Relaxed crystal structures

MoO3 (P21/c), relaxed in r2SCAN+rVV10:
{"group": "P2_1/c", "cell": {"a": 5.453, "b": 5.336, "c": 7.104, "beta": 92.55}, "sites": [["Mo", "4e", 0.241, 0.3329, 0.2394], ["O", "4e", 0.2552, 0.333, 0.5046], ["O", "4e", 0.0414, 0.9795, 0.2955], ["O", "4e", 0.4451, 0.5743, 0.2036]]}

MoO3 (P4/nmm), relaxed in r2SCAN+rVV10:
{"group": "P4/nmm", "origin": 2, "cell": {"a": 5.246, "c": 4.078}, "sites": [["Mo", "2c", 0.25, 0.25, 0.0861], ["O", "2c", 0.25, 0.25, 0.5029], ["O", "4d", 0, 0, 0]]}

MoO3 (P21/m), relaxed in r2SCAN+rVV10:
{"group": "P2_1/m", "cell": {"a": 3.808, "b": 3.666, "c": 15.694, "beta": 96.98}, "sites": [["Mo", "2e", 0.1013, 0.25, 0.095], ["Mo", "2e", 0.1738, 0.25, 0.3694], ["O", "2e", 0.5549, 0.25, 0.079], ["O", "2e", 0.1259, 0.25, 0.2022], ["O", "2e", 0.9714, 0.25, 0.9407], ["O", "2e", 0.2207, 0.75, 0.3397], ["O", "2e", 0.7021, 0.25, 0.3451], ["O", "2e", 0.2392, 0.25, 0.4762]]}

MoO3 (Pm), relaxed in r2SCAN+rVV10:
{"group": "Pm", "cell": {"a": 3.884, "b": 3.665, "c": 18.025, "beta": 88.62}, "sites": [["Mo", "1a", 0.0689, 0, 0.0809], ["Mo", "1b", 0.9375, 0.5, 0.9194], ["Mo", "1a", 0.9483, 0, 0.3148], ["Mo", "1a", 0.5383, 0, 0.6983], ["Mo", "1b", 0.4063, 0.5, 0.5366], ["O", "1a", 0.5152, 0, 0.0693], ["O", "1a", 0.0132, 0, 0.1735], ["O", "1a", 0.0101, 0, 0.9512], ["O", "1b", 0.49, 0.5, 0.9332], ["O", "1b", 0.9856, 0.5, 0.8276], ["O", "1b", 0.995, 0.5, 0.0523], ["O", "1b", 0.0224, 0.5, 0.2895], ["O", "1a", 0.5031, 0, 0.2967], ["O", "1a", 0.9596, 0, 0.4076], ["O", "1a", 0.9846, 0, 0.6865], ["O", "1a", 0.4857, 0, 0.7911], ["O", "1a", 0.4788, 0, 0.5682], ["O", "1b", 0.9586, 0.5, 0.5505], ["O", "1b", 0.4543, 0.5, 0.4448], ["O", "1b", 0.4638, 0.5, 0.67]]}

MoO3 (Pm), relaxed in r2SCAN+rVV10:
{"group": "Pm", "cell": {"a": 3.872, "b": 3.66, "c": 15.163, "beta": 96.39}, "sites": [["Mo", "1a", 0.1143, 0, 0.0956], ["Mo", "1b", 0.8835, 0.5, 0.9025], ["Mo", "1a", 0.1357, 0, 0.3683], ["Mo", "1a", 0.326, 0, 0.6429], ["O", "1a", 0.5546, 0, 0.0831], ["O", "1a", 0.1151, 0, 0.2072], ["O", "1a", 0.9759, 0, 0.9432], ["O", "1b", 0.4436, 0.5, 0.9209], ["O", "1b", 0.8698, 0.5, 0.7933], ["O", "1b", 0.0239, 0.5, 0.0638], ["O", "1b", 0.1965, 0.5, 0.3405], ["O", "1a", 0.6801, 0, 0.3489], ["O", "1a", 0.2129, 0, 0.48], ["O", "1b", 0.2413, 0.5, 0.6155], ["O", "1a", 0.7655, 0, 0.6231], ["O", "1a", 0.3507, 0, 0.7547]]}

MoO3 (Pm), relaxed in r2SCAN+rVV10:
{"group": "Pm", "cell": {"a": 3.868, "b": 3.664, "c": 19.14, "beta": 95.37}, "sites": [["Mo", "1a", 0.1071, 0, 0.0753], ["Mo", "1b", 0.8934, 0.5, 0.9229], ["Mo", "1a", 0.1082, 0, 0.2888], ["Mo", "1a", 0.2833, 0, 0.503], ["Mo", "1a", 0.3099, 0, 0.718], ["O", "1a", 0.5503, 0, 0.0659], ["O", "1a", 0.101, 0, 0.1639], ["O", "1a", 0.9819, 0, 0.9554], ["O", "1b", 0.4517, 0.5, 0.9376], ["O", "1b", 0.8876, 0.5, 0.8366], ["O", "1b", 0.0235, 0.5, 0.0504], ["O", "1b", 0.1717, 0.5, 0.2679], ["O", "1a", 0.6544, 0, 0.2742], ["O", "1a", 0.1803, 0, 0.3774], ["O", "1b", 0.2003, 0.5, 0.4822], ["O", "1a", 0.7236, 0, 0.4882], ["O", "1a", 0.2944, 0, 0.5916], ["O", "1b", 0.3723, 0.5, 0.6973], ["O", "1a", 0.8536, 0, 0.7029], ["O", "1a", 0.3775, 0, 0.8065]]}

MoO3 (Cm), relaxed in r2SCAN+rVV10:
{"group": "Cm", "cell": {"a": 39.693, "b": 3.641, "c": 3.846, "beta": 90.36}, "sites": [["Mo", "2a", 0.0368, 0, 0.0747], ["Mo", "2a", 0.4624, 0, 0.9348], ["Mo", "2a", 0.1414, 0, 0.9987], ["Mo", "2a", 0.247, 0, 0.065], ["Mo", "2a", 0.8616, 0, 0.4438], ["O", "2a", 0.0315, 0, 0.526], ["O", "2a", 0.0791, 0, 0.0371], ["O", "2a", 0.9777, 0, 0.008], ["O", "2a", 0.4693, 0, 0.4836], ["O", "2a", 0.4208, 0, 0.9649], ["O", "2a", 0.5238, 0, 0.0042], ["O", "2a", 0.6303, 0, 0.0702], ["O", "2a", 0.1336, 0, 0.5476], ["O", "2a", 0.1838, 0, 0.0264], ["O", "2a", 0.7359, 0, 0.9937], ["O", "2a", 0.239, 0, 0.5179], ["O", "2a", 0.2892, 0, 0.047], ["O", "2a", 0.3494, 0, 0.5126], ["O", "2a", 0.8534, 0, 0.9926], ["O", "2a", 0.9038, 0, 0.4657]]}

MoO3 (Pm), relaxed in r2SCAN+U+rVV10:
{"group": "Pm", "cell": {"a": 3.862, "b": 3.667, "c": 15.155, "beta": 96.43}, "sites": [["Mo", "1a", 0.1143, 0, 0.0956], ["Mo", "1b", 0.8869, 0.5, 0.9024], ["Mo", "1a", 0.1383, 0, 0.3685], ["Mo", "1a", 0.328, 0, 0.6431], ["O", "1a", 0.5562, 0, 0.0829], ["O", "1a", 0.116, 0, 0.2073], ["O", "1a", 0.9767, 0, 0.9432], ["O", "1b", 0.4453, 0.5, 0.9212], ["O", "1b", 0.8725, 0.5, 0.7931], ["O", "1b", 0.0262, 0.5, 0.0639], ["O", "1b", 0.1969, 0.5, 0.341], ["O", "1a", 0.6807, 0, 0.3487], ["O", "1a", 0.2152, 0, 0.4802], ["O", "1b", 0.2458, 0.5, 0.6161], ["O", "1a", 0.7692, 0, 0.623], ["O", "1a", 0.354, 0, 0.7549]]}
